Relaxed structures from a DFT study of Cu on B's site in BN (F-43m)

They can include metastable forms and reference structures, such as a clean host or a free molecule. Learned potentials proposed many of the starting structures, and made any amorphous part.

A periodic cell (B127CuN128, net moment 2 μB), relaxed in DD-r2SCAN (22.4% exact exchange):
256
Lattice="-7.1836 7.1836 7.1836 7.1836 -7.1836 7.1836 7.1836 7.1836 -7.1836" pbc="T T T"
N 6.289 6.275 -4.488
B 5.39 5.382 -3.593
N 4.489 2.693 -2.695
N 6.288 4.485 -2.692
N 4.493 6.28 -2.696
B 3.593 1.797 -1.798
B 10.775 1.794 -1.795
B 5.388 3.59 -1.796
B 8.984 3.585 -1.795
B 3.592 5.385 -1.796
B 7.197 5.369 -1.788
B 5.418 7.144 -1.773
B 3.552 9.01 -1.773
N 4.489 0.899 -0.898
N 11.671 0.897 -0.897
N 2.698 2.694 -0.903
N 6.284 2.692 -0.898
N 9.877 2.691 -0.898
N 4.49 4.487 -0.897
N 8.088 4.478 -0.892
N 2.695 6.288 -0.901
N 6.294 6.252 -0.868
N 4.495 8.088 -0.907
N 2.659 9.887 -0.869
B -0.001 0 0.001
B 3.59 0.005 0.004
B 1.805 1.798 -0.009
B 5.387 1.796 0
B 8.968 1.794 -0.009
B 3.594 3.592 -0.002
B 7.183 3.587 0.004
B 1.798 5.391 -0.003
B 5.391 5.374 0.012
B 3.594 7.187 -0.005
B 1.781 8.984 0.012
N 0.896 -0.897 0.901
N 4.489 -0.89 0.906
N -0.899 0.898 0.899
N 2.696 0.9 0.898
N 6.284 0.898 0.898
N 9.853 0.894 0.877
N 0.92 2.698 0.878
N 4.489 2.693 0.898
N 8.077 2.692 0.898
N 2.699 4.494 0.894
N 6.284 4.481 0.906
N 0.901 6.292 0.894
N 4.49 6.286 0.897
N -0.9 8.082 0.898
N 2.693 8.083 0.897
N 0.888 9.877 0.906
B 3.592 -1.794 1.8
B 1.8 -0.001 1.797
B 5.386 0.003 1.799
B 8.966 -0.006 1.79
B 12.565 -0.029 1.774
B 0.028 1.801 1.774
B 3.593 1.797 1.796
B 7.18 1.795 1.796
B 10.745 1.791 1.774
B 1.807 3.598 1.79
B 5.387 3.589 1.799
B 8.973 3.593 1.797
B 0.005 5.4 1.79
B 3.594 5.392 1.795
B 7.181 5.386 1.8
B -1.796 7.186 1.796
B 1.799 7.187 1.795
B 5.387 7.185 1.795
B -0.004 8.98 1.799
B 3.592 8.98 1.795
B 1.793 10.774 1.8
B 0 12.566 1.797
N 11.558 0.785 2.576
N -0.786 2.808 2.576
N 2.699 -0.902 2.695
N 6.284 -0.899 2.694
N 9.854 -0.92 2.69
N 0.908 0.893 2.696
N 4.49 0.899 2.696
N 8.077 0.896 2.693
N 2.696 2.695 2.693
N 6.283 2.693 2.696
N 9.865 2.699 2.695
N 0.919 4.512 2.69
N 4.489 4.491 2.694
N 8.074 4.494 2.695
N -0.898 6.289 2.693
N 2.699 6.292 2.693
N 6.282 6.288 2.694
N -2.694 8.083 2.696
N 0.898 8.082 2.694
N 4.49 8.083 2.693
N -0.9 9.876 2.696
N 2.695 9.875 2.694
N 0.901 11.667 2.695
B 1.816 -1.818 3.596
B 5.387 -1.797 3.592
B 8.967 -1.807 3.591
B 0.051 -0.052 3.613
B 3.594 -0.002 3.593
B 7.181 -0.001 3.591
B 10.746 -0.028 3.585
B 1.801 1.793 3.591
B 5.387 1.796 3.592
B 8.972 1.799 3.591
B 0.027 3.62 3.585
B 3.592 3.592 3.591
B 7.179 3.594 3.593
B -1.801 5.394 3.591
B 1.806 5.399 3.591
B 5.386 5.389 3.592
B -0.001 7.185 3.591
B 3.594 7.187 3.591
B -1.797 8.98 3.592
B 1.796 8.979 3.592
B 0.001 10.772 3.593
Cu -1.797 1.795 3.673
N 8.079 -4.49 4.49
N 2.707 -2.709 4.491
N 6.285 -2.695 4.49
N 9.876 -2.696 4.489
N 0.944 -0.945 4.494
N 4.491 -0.9 4.49
N 8.078 -0.899 4.489
N 2.698 0.894 4.492
N 6.284 0.899 4.489
N 9.871 0.902 4.488
N 0.902 2.689 4.488
N 4.489 2.693 4.489
N 8.075 2.698 4.492
N -0.903 4.496 4.488
N 2.695 4.491 4.489
N 6.282 4.492 4.49
N -2.699 6.291 4.492
N 0.898 6.288 4.489
N 4.488 6.287 4.49
N -0.9 8.082 4.489
N 2.694 8.082 4.49
N 0.898 9.875 4.49
N -0.73 0.729 4.603
N -2.864 2.863 4.602
B 7.181 -5.386 5.388
B 5.388 -3.593 5.388
B 8.98 -3.592 5.385
B 3.597 -1.802 5.389
B 7.182 -1.794 5.385
B 1.814 -0.015 5.395
B 5.387 0.002 5.385
B 8.976 0.002 5.387
B 0.038 1.765 5.411
B 3.593 1.795 5.388
B 7.18 1.797 5.388
B -1.828 3.631 5.411
B 1.797 3.59 5.387
B 5.386 3.59 5.385
B 8.959 3.607 5.395
B -3.608 5.407 5.395
B -0.003 5.39 5.387
B 3.591 5.386 5.385
B 7.176 5.394 5.389
B -1.798 7.186 5.388
B 1.793 7.184 5.385
B 5.385 7.185 5.388
B -0.003 8.979 5.385
N 8.079 -6.282 6.286
N 6.286 -4.488 6.287
N 4.492 -2.695 6.286
N 8.084 -2.69 6.281
N 2.704 -0.905 6.292
N 6.285 -0.892 6.28
N 0.93 0.888 6.315
N 4.49 0.898 6.286
N 8.078 0.9 6.286
N -0.905 2.688 6.276
N 2.696 2.692 6.286
N 6.283 2.694 6.286
N -2.705 4.523 6.315
N 0.894 4.487 6.282
N 4.488 4.484 6.28
N 8.069 4.497 6.292
N -4.498 6.297 6.292
N -0.901 6.289 6.286
N 2.689 6.282 6.281
N 6.281 6.287 6.286
N 0.891 8.081 6.28
B 5.386 -5.388 7.185
B 3.591 -3.592 7.184
B 7.189 -3.586 7.175
B 1.8 -1.801 7.188
B 5.388 -1.785 7.175
B 0.009 -0.01 7.196
B 3.596 0 7.187
B 7.182 0.004 7.181
B -1.797 1.796 7.179
B 1.808 1.792 7.196
B 5.387 1.796 7.184
B -3.603 3.602 7.196
B -0.004 3.589 7.179
B 3.591 3.588 7.181
B 7.177 3.592 7.187
B -5.394 5.393 7.188
B -1.801 5.401 7.195
B 1.791 5.384 7.18
B 5.385 5.377 7.175
B -0.005 7.184 7.181
B 3.584 7.178 7.175
N 4.489 -4.49 8.082
N 2.694 -2.695 8.084
N 6.289 -2.67 8.061
N 0.902 -0.903 8.089
N 4.49 -0.895 8.082
N -0.898 0.896 8.081
N 2.701 0.898 8.09
N -2.697 2.695 8.08
N 0.896 2.692 8.081
N 4.489 2.693 8.082
N -4.496 4.495 8.089
N -0.901 4.489 8.081
N 2.689 4.484 8.078
N 6.283 4.487 8.082
N 0.891 6.282 8.078
N 4.484 6.262 8.061
B 5.391 -3.562 8.957
B 3.589 -1.79 8.981
B 1.797 0.002 8.983
B -0.002 1.796 8.978
B 3.594 1.795 8.983
B -1.798 3.591 8.978
B 1.791 3.588 8.978
B 5.386 3.59 8.98
B -0.005 5.384 8.978
B 3.585 5.375 8.974
N 4.483 -2.683 9.879
N 2.689 -0.891 9.879
N 0.895 0.9 9.877
N -0.901 2.692 9.877
N 2.692 2.693 9.878
N -2.693 4.488 9.877
N 0.89 4.484 9.877
N 4.487 4.486 9.876
B 3.538 -3.539 10.796
B 1.773 -1.774 10.779
B -0.008 0.007 10.776
B 3.589 0.003 10.776
B -1.797 1.796 10.775
B 1.793 1.797 10.775
B -3.586 3.585 10.776
B -0.004 3.589 10.775
B 3.59 3.59 10.775
N 2.646 -2.647 11.678
N 0.882 -0.883 11.674
N -0.903 0.901 11.674
N 2.691 0.9 11.674
N -2.692 2.69 11.674
B 1.789 0.007 12.573

A periodic cell (B127CuN128, charge -1, net moment 1 μB), relaxed in DD-r2SCAN (22.4% exact exchange):
256
Lattice="-7.1836 7.1836 7.1836 7.1836 -7.1836 7.1836 7.1836 7.1836 -7.1836" pbc="T T T"
B 7.185 7.178 -7.178
N 6.286 8.073 -6.277
B 5.389 7.181 -5.384
N 4.49 4.491 -4.487
N 6.284 6.284 -4.487
N 4.491 8.084 -4.49
B 3.592 3.59 -3.589
B 5.387 5.388 -3.591
B 8.977 5.388 -3.591
N 4.491 2.691 -2.693
N 2.699 4.486 -2.691
N 6.284 4.491 -2.695
N 9.865 4.491 -2.697
N 4.49 6.284 -2.696
N 8.074 6.29 -2.691
N 2.698 8.084 -2.696
B 7.184 1.799 -1.8
B 1.81 3.578 -1.787
B 5.389 3.594 -1.798
B 8.979 3.597 -1.801
B 3.591 5.385 -1.796
B 7.182 5.39 -1.796
B 5.385 7.181 -1.798
B 3.589 8.976 -1.8
N 4.493 0.895 -0.895
N 8.087 0.905 -0.906
N 2.705 2.685 -0.89
N 6.286 2.703 -0.906
N 9.881 2.698 -0.904
N 0.931 4.48 -0.868
N 4.491 4.489 -0.897
N 8.077 4.493 -0.898
N 2.696 6.282 -0.898
N 6.282 6.286 -0.897
N 4.487 8.072 -0.906
N 2.686 9.871 -0.906
B 3.598 -0.008 0.012
B 7.193 0.01 -0.008
B 1.803 1.788 0.008
B 5.394 1.807 -0.008
B 8.986 1.804 -0.007
B 12.578 1.785 0.009
B 0.009 3.582 0.009
B 3.597 3.589 0.005
B 7.185 3.598 -0.004
B 1.806 5.38 0.009
B 5.387 5.388 0
B 8.967 5.395 0.009
B 3.588 7.178 -0.004
B 7.176 7.186 0.005
B 1.787 8.972 -0.007
B 5.379 8.968 -0.008
B 3.58 10.765 -0.008
B 1.784 12.564 -0.008
N 4.494 -0.904 0.908
N 11.674 -0.898 0.898
N 2.697 0.894 0.905
N 6.294 0.932 0.87
N 9.888 0.907 0.891
N 0.903 2.687 0.907
N 4.492 2.697 0.899
N 8.089 2.706 0.891
N -0.897 4.487 0.897
N 2.702 4.488 0.907
N 6.285 4.492 0.898
N 0.894 6.281 0.896
N 4.488 6.284 0.898
N 8.071 6.287 0.907
N 2.684 8.069 0.891
N 6.281 8.078 0.899
N 4.479 9.843 0.869
N 0.884 9.869 0.891
N 2.658 11.664 0.869
N 0.894 13.466 0.899
B 7.21 -1.762 1.787
B 10.775 -1.793 1.797
B 1.796 -0.005 1.802
B 5.421 0.027 1.787
B 8.994 0.014 1.788
B 0 1.792 1.801
B 3.596 1.795 1.802
B 7.196 1.811 1.788
B 10.782 1.804 1.792
B 1.798 3.591 1.801
B 5.389 3.593 1.797
B 8.986 3.599 1.792
B -0.003 5.385 1.793
B 3.593 5.386 1.799
B 7.18 5.39 1.799
B 1.787 7.176 1.792
B 5.384 7.183 1.797
B -0.009 8.972 1.792
B 3.577 8.964 1.788
B -1.799 10.778 1.799
B 1.779 10.761 1.788
B -0.002 12.569 1.797
N 6.441 -0.743 2.58
N 8.092 -2.693 2.698
N 2.681 -0.899 2.698
N 9.882 -0.894 2.692
N 0.892 0.9 2.697
N 4.489 0.909 2.698
N 8.124 0.942 2.689
N -0.9 2.696 2.694
N 2.69 2.699 2.697
N 6.289 2.7 2.692
N 9.891 2.708 2.692
N -2.692 4.493 2.693
N 0.895 4.491 2.694
N 4.49 4.491 2.696
N 8.083 4.492 2.694
N -0.903 6.282 2.693
N 2.69 6.283 2.694
N 6.283 6.285 2.696
N -2.694 8.08 2.694
N 0.882 8.067 2.692
N 4.484 8.075 2.692
N 2.648 9.833 2.689
N -0.902 9.875 2.694
N 0.891 11.669 2.692
Cu 5.386 -1.796 3.592
B 8.98 -1.796 3.592
B -0.002 0.002 3.594
B 3.555 0.036 3.619
B 7.218 0.036 3.567
B 10.775 0.002 3.59
B -1.797 1.798 3.592
B 1.777 1.813 3.599
B 5.387 1.798 3.592
B 8.996 1.813 3.586
B -3.587 3.598 3.59
B -0.007 3.598 3.594
B 3.589 3.593 3.594
B 7.184 3.593 3.59
B -1.797 5.388 3.592
B 1.792 5.388 3.592
B 5.387 5.388 3.592
B -3.587 7.178 3.594
B -0.007 7.178 3.59
B 3.589 7.182 3.59
B -1.797 8.977 3.592
B 1.777 8.962 3.586
B 5.387 8.978 3.592
B 3.555 10.74 3.566
B -0.002 10.774 3.59
N 8.092 -0.899 4.487
N -0.902 0.9 4.491
N 2.649 0.942 4.496
N 6.284 0.909 4.487
N -2.694 2.696 4.49
N 0.882 2.708 4.493
N 4.484 2.7 4.493
N 8.083 2.699 4.487
N -4.489 4.491 4.49
N -0.903 4.493 4.492
N 2.69 4.492 4.491
N 6.283 4.491 4.488
N -2.692 6.282 4.492
N 0.895 6.285 4.49
N 4.49 6.285 4.488
N -4.477 8.067 4.493
N -0.9 8.08 4.49
N 2.69 8.077 4.487
N 6.289 8.075 4.493
N 0.892 9.875 4.487
N 4.489 9.866 4.487
N 6.441 -2.849 4.605
N 4.332 -0.74 4.607
B 5.421 -3.619 5.397
B 3.564 -1.761 5.398
B 7.21 -1.83 5.398
B 1.779 0.014 5.396
B 5.352 0.027 5.398
B 8.978 -0.005 5.383
B -0.009 1.804 5.392
B 3.577 1.811 5.397
B 7.177 1.795 5.383
B -1.8 3.594 5.392
B 1.787 3.599 5.393
B 5.384 3.593 5.388
B 8.975 3.591 5.384
B -3.591 5.385 5.392
B -0.003 5.39 5.392
B 3.593 5.39 5.385
B 7.18 5.386 5.385
B -5.381 7.176 5.392
B -1.795 7.182 5.392
B 1.798 7.185 5.384
B 5.389 7.183 5.388
B -3.586 8.972 5.393
B 3.596 8.98 5.382
N 6.294 -4.524 6.315
N 4.495 -2.688 6.276
N 2.658 -0.888 6.316
N 6.279 -0.904 6.277
N 0.884 0.907 6.294
N 4.479 0.933 6.316
N 8.076 0.894 6.28
N -0.904 2.696 6.289
N 2.684 2.706 6.294
N 6.281 2.697 6.286
N -2.697 4.487 6.288
N 0.894 4.495 6.289
N 4.488 4.492 6.286
N 8.071 4.488 6.278
N -4.489 6.281 6.289
N -0.897 6.288 6.288
N 2.702 6.287 6.278
N 6.285 6.284 6.286
N -6.278 8.069 6.294
N 4.492 8.078 6.286
B 3.598 -3.584 7.173
B 5.387 -1.796 7.172
B 3.58 0.01 7.193
B 7.175 -0.008 7.173
B 1.787 1.804 7.192
B 5.379 1.807 7.193
B -0.009 3.599 7.196
B 3.588 3.598 7.189
B 7.176 3.589 7.179
B -1.797 5.388 7.197
B 1.806 5.395 7.176
B 5.387 5.388 7.184
B 3.597 7.186 7.179
N 4.493 -4.487 8.079
N 2.695 -2.689 8.079
N 4.486 -0.896 8.08
N 2.686 0.905 8.091
N 6.28 0.896 8.08
N 0.893 2.698 8.088
N 4.487 2.703 8.091
N -0.905 4.496 8.092
N 2.696 4.493 8.082
N 6.282 4.49 8.082
N 0.931 6.295 8.053
B 5.389 -3.59 8.976
B 3.593 -1.794 8.976
B 1.791 0.001 8.984
B 5.384 -0.002 8.976
B -0.006 1.797 8.986
B 3.589 1.8 8.984
B -1.832 3.564 8.97
B 1.794 3.597 8.986
B -3.62 5.352 8.971
N -2.852 4.332 9.76
N 2.695 -0.899 9.878
N 0.899 0.893 9.881
N -0.9 2.682 9.881
N 2.698 2.692 9.881
B 1.797 -1.796 10.776
B 0 -0.001 10.778
B 1.812 1.778 10.782
B 0.035 3.556 10.802
N 0.899 -0.9 11.675
N 0.941 2.65 11.679
B 0.013 1.781 12.58

A periodic cell (B127CuN128, charge -2), relaxed in DD-r2SCAN (22.4% exact exchange):
256
Lattice="-7.1836 7.1836 7.1836 7.1836 -7.1836 7.1836 7.1836 7.1836 -7.1836" pbc="T T T"
B 7.188 7.176 -7.176
N 6.288 8.069 -6.273
B 5.39 7.179 -5.383
N 4.489 4.493 -4.487
N 6.285 6.283 -4.487
N 4.491 8.082 -4.49
B 3.589 3.592 -3.588
B 5.387 5.388 -3.592
N 4.491 2.693 -2.693
N 2.698 4.486 -2.69
N 6.285 4.493 -2.696
N 9.871 4.494 -2.698
N 4.489 6.283 -2.696
N 6.283 8.082 -2.693
B 7.188 1.803 -1.803
B 10.786 1.805 -1.806
B 1.806 3.579 -1.783
B 5.39 3.596 -1.8
B 8.988 3.602 -1.806
B 3.589 5.384 -1.796
B 7.186 5.391 -1.796
B 5.384 7.179 -1.8
B 3.586 8.973 -1.803
N 2.707 2.684 -0.888
N 6.288 2.707 -0.91
N 9.884 2.701 -0.905
N 0.938 4.479 -0.857
N 4.491 4.489 -0.897
N 8.079 4.495 -0.898
N 2.695 6.28 -0.898
N 6.283 6.286 -0.897
N 4.487 8.069 -0.91
N 2.683 9.867 -0.911
B 3.602 -0.011 0.009
B 7.195 0.012 -0.01
B 1.806 1.785 0.011
B 5.398 1.807 -0.011
B 8.99 1.806 -0.01
B 0.012 3.579 0.011
B 3.599 3.587 0.007
B 7.188 3.599 -0.007
B 1.807 5.377 0.012
B 5.387 5.388 0
B 3.586 7.176 -0.007
B 7.176 7.189 0.007
B 1.785 8.969 -0.01
B 5.376 8.968 -0.011
B 3.579 10.763 -0.01
B 1.784 12.56 -0.011
N 11.675 -0.898 0.898
N 2.7 0.891 0.905
N 6.295 0.939 0.857
N 9.891 0.908 0.888
N 0.907 2.684 0.912
N 4.495 2.696 0.899
N 8.091 2.708 0.888
N -0.894 4.486 0.902
N 2.706 4.487 0.911
N 6.286 4.492 0.898
N 0.897 6.28 0.9
N 4.489 6.284 0.898
N 8.068 6.288 0.911
N 2.683 8.068 0.888
N 6.28 8.08 0.899
N 4.479 9.836 0.857
N 0.884 9.867 0.888
N 2.652 11.663 0.857
N 0.896 13.464 0.899
B 7.193 -1.758 1.786
B 10.772 -1.792 1.797
B 1.805 -0.011 1.807
B 5.425 0.01 1.786
B 8.989 0.012 1.784
B 0.004 1.789 1.803
B 3.602 1.787 1.807
B 7.195 1.806 1.784
B 10.782 1.803 1.791
B -1.793 3.592 1.794
B 1.802 3.587 1.803
B 5.391 3.589 1.797
B 8.986 3.599 1.791
B -0.001 5.384 1.794
B 3.595 5.385 1.8
B 7.179 5.391 1.8
B 1.788 7.176 1.791
B 5.384 7.186 1.797
B -0.008 8.973 1.791
B 3.579 8.969 1.784
B -1.799 10.78 1.8
B 1.785 10.763 1.784
B 0.002 12.568 1.797
N 6.441 -0.742 2.539
N 8.087 -2.689 2.699
N 2.688 -0.903 2.699
N 9.881 -0.894 2.69
N 0.896 0.897 2.7
N 4.494 0.904 2.699
N 8.122 0.939 2.684
N -0.898 2.693 2.696
N 2.694 2.696 2.7
N 6.289 2.698 2.69
N 9.89 2.707 2.691
N -2.692 4.493 2.694
N 0.898 4.489 2.696
N 4.492 4.49 2.697
N 8.082 4.492 2.694
N -0.901 6.283 2.694
N 2.693 6.284 2.694
N 6.282 6.286 2.697
N -2.695 8.082 2.696
N 0.885 8.069 2.691
N 4.485 8.077 2.69
N 2.652 9.836 2.684
N -0.901 9.877 2.694
N 0.893 11.669 2.69
B 7.193 -3.602 3.63
B 1.804 -1.796 3.592
Cu 5.387 -1.796 3.592
B 8.971 -1.796 3.592
B 0.002 -0.001 3.596
B 3.581 0.01 3.63
B 7.193 0.01 3.554
B 10.772 -0.001 3.588
B -1.796 1.796 3.592
B 1.784 1.807 3.603
B 5.387 1.787 3.592
B 8.99 1.807 3.581
B -3.588 3.596 3.589
B -0.005 3.596 3.595
B 3.592 3.589 3.596
B 7.182 3.589 3.588
B -1.796 5.388 3.592
B 1.795 5.388 3.592
B 5.387 5.388 3.592
B -3.588 7.179 3.595
B -0.005 7.179 3.589
B 3.592 7.186 3.588
B -1.796 8.98 3.592
B 1.784 8.968 3.581
B 0.002 10.776 3.588
B 3.581 10.765 3.554
N 0.893 -0.894 4.494
N 8.087 -0.903 4.485
N 2.652 0.939 4.5
N 6.281 0.904 4.485
N 9.879 0.897 4.485
N -2.695 2.693 4.488
N 0.885 2.707 4.493
N 4.485 2.698 4.494
N 8.08 2.696 4.485
N -0.901 4.493 4.49
N 2.693 4.492 4.49
N 6.282 4.49 4.487
N -2.691 6.283 4.49
N 0.898 6.286 4.488
N 4.492 6.286 4.487
N 8.082 6.284 4.49
N -4.478 8.069 4.493
N -0.898 8.082 4.488
N 2.694 8.08 4.485
N 0.896 9.878 4.485
N 4.494 9.872 4.485
N 6.441 -2.85 4.646
N 4.334 -0.742 4.646
B 7.195 -5.398 5.4
B 5.425 -3.602 5.398
B 3.581 -1.758 5.398
B 7.193 -1.834 5.398
B 1.785 0.012 5.4
B 5.349 0.01 5.398
B 8.97 -0.011 5.377
B -0.008 1.803 5.393
B 3.579 1.806 5.4
B 7.172 1.787 5.377
B -1.8 3.592 5.391
B 1.788 3.599 5.393
B 5.384 3.589 5.387
B 8.972 3.587 5.381
B -3.592 5.384 5.391
B -0.001 5.391 5.391
B 3.595 5.391 5.384
B 7.179 5.385 5.384
B -5.381 7.176 5.393
B -1.793 7.183 5.391
B 1.802 7.189 5.381
B 5.391 7.186 5.387
B -3.585 8.973 5.393
N 6.295 -4.531 6.327
N 4.494 -2.689 6.292
N 2.652 -0.888 6.327
N 6.281 -0.903 6.292
N 0.884 0.908 6.296
N 4.479 0.939 6.327
N 8.074 0.891 6.279
N -0.904 2.694 6.284
N 2.683 2.708 6.296
N 6.28 2.696 6.285
N -2.698 4.486 6.282
N 0.897 4.495 6.284
N 4.489 4.492 6.286
N 8.068 4.487 6.273
N -4.49 6.28 6.284
N -0.894 6.29 6.282
N 2.706 6.288 6.273
N 6.286 6.284 6.286
N -6.276 8.068 6.296
N -2.689 8.081 6.284
N 0.907 8.092 6.272
N 4.495 8.08 6.285
B 5.398 -5.399 7.195
B 3.602 -3.581 7.175
B 1.784 -1.785 7.195
B 5.387 -1.796 7.175
B 3.579 0.012 7.194
B 7.172 -0.011 7.175
B 1.785 1.806 7.195
B 5.376 1.807 7.195
B -0.011 3.602 7.193
B 3.586 3.599 7.191
B 7.176 3.587 7.177
B -1.796 5.388 7.192
B 1.807 5.399 7.173
B 5.387 5.388 7.184
B 3.598 7.189 7.177
N 0.938 6.296 8.041
N 4.495 -4.489 8.084
N 2.694 -2.688 8.084
N 4.485 -0.894 8.086
N 2.683 0.908 8.096
N 6.28 0.897 8.084
N 0.89 2.701 8.089
N 4.487 2.707 8.095
N -0.903 4.494 8.076
N 2.695 4.495 8.083
N 6.283 4.489 8.081
N -2.69 6.281 8.076
B 3.592 -1.792 8.977
B 1.788 0.005 8.987
B 5.384 -0.001 8.977
B -0.011 1.805 8.991
B 3.586 1.803 8.987
B -1.835 3.582 8.97
B 1.786 3.602 8.991
B -3.602 5.349 8.97
N -2.85 4.334 9.722
N 2.693 -0.898 9.88
N 0.897 0.896 9.883
N -0.903 2.688 9.882
N 2.695 2.695 9.883
B 1.795 -1.796 10.776
B -0.001 0.003 10.779
B -1.796 1.804 10.776
B 1.807 1.785 10.787
N 2.693 -2.694 11.672
N -0.894 0.894 11.678
N 0.938 2.653 11.684
